Relaxed structures: Fm-3m Rh(111) on I4/mmm WSi2(110)

3 cells of Rh(111) on 1 of WSi2(110), with [11-2] along [1-11]; the film is strained by −2.5% and −3.2% in the plane and +1.7% along its normal. The learned potential PET-MAD placed the film on the substrate, for up to three pairs of terminations. DFT then relaxed up to 6 Å on each side of the interface, with the rest of the substrate held and the rest of the film rigid, and the same atoms of each slab alone.

The interface (Rh18Si12W6), relaxed in r2SCAN+rVV10:
36
Lattice="4.508 0 0 -2.2313 3.917 0 0 0 38.4" pbc="T T F"
Si 3.411 0.643 6.951
Si -1.134 3.282 6.951
W 1.142 1.959 7.11
Si 2.262 1.307 9.235
Si 0.017 2.612 9.233
W 0.001 0.002 9.308
Si 3.393 0.648 11.512
W 1.138 1.959 11.512
Si -1.117 3.269 11.512
W 0.001 0 13.766
Si 2.254 1.31 13.777
Si 0.024 2.606 13.778
Si 3.383 0.649 16.041
W 1.137 1.954 16.021
Si -1.108 3.26 16.042
W 0.02 0.033 18.205
Si 2.27 1.317 18.39
Si 0.028 2.622 18.391
Rh 0.776 1.299 20.434
Rh -1.477 2.623 20.443
Rh 0.808 3.913 20.457
Rh 2.272 1.287 22.723
Rh 0.026 2.591 22.723
Rh -2.217 3.902 22.732
Rh 3.768 1.282 24.931
Rh 1.524 2.583 24.93
Rh -0.717 3.889 24.931
Rh 0.765 1.278 27.16
Rh 3.026 2.583 27.16
Rh 0.78 3.889 27.16
Rh 2.265 1.272 29.357
Rh 0.019 2.578 29.357
Rh 2.281 3.884 29.357
Rh 3.771 1.276 31.545
Rh 1.524 2.582 31.545
Rh -0.722 3.888 31.545

The strained slab of Fm-3m Rh(111) alone (Rh18), relaxed in r2SCAN+rVV10:
18
Lattice="4.508 0 0 -2.2313 3.917 0 0 0 24" pbc="T T F"
Rh 0.774 1.286 6.502
Rh -1.472 2.591 6.502
Rh 0.789 3.897 6.502
Rh 2.276 1.287 8.688
Rh 0.029 2.592 8.688
Rh -2.217 3.897 8.685
Rh -0.728 1.291 10.884
Rh 1.533 2.597 10.884
Rh -0.714 3.902 10.884
Rh 0.777 1.295 13.113
Rh -1.47 2.6 13.113
Rh 0.792 3.906 13.113
Rh 2.277 1.29 15.31
Rh 0.031 2.595 15.31
Rh -2.216 3.901 15.31
Rh -0.725 1.293 17.498
Rh 1.536 2.599 17.498
Rh -0.71 3.905 17.498
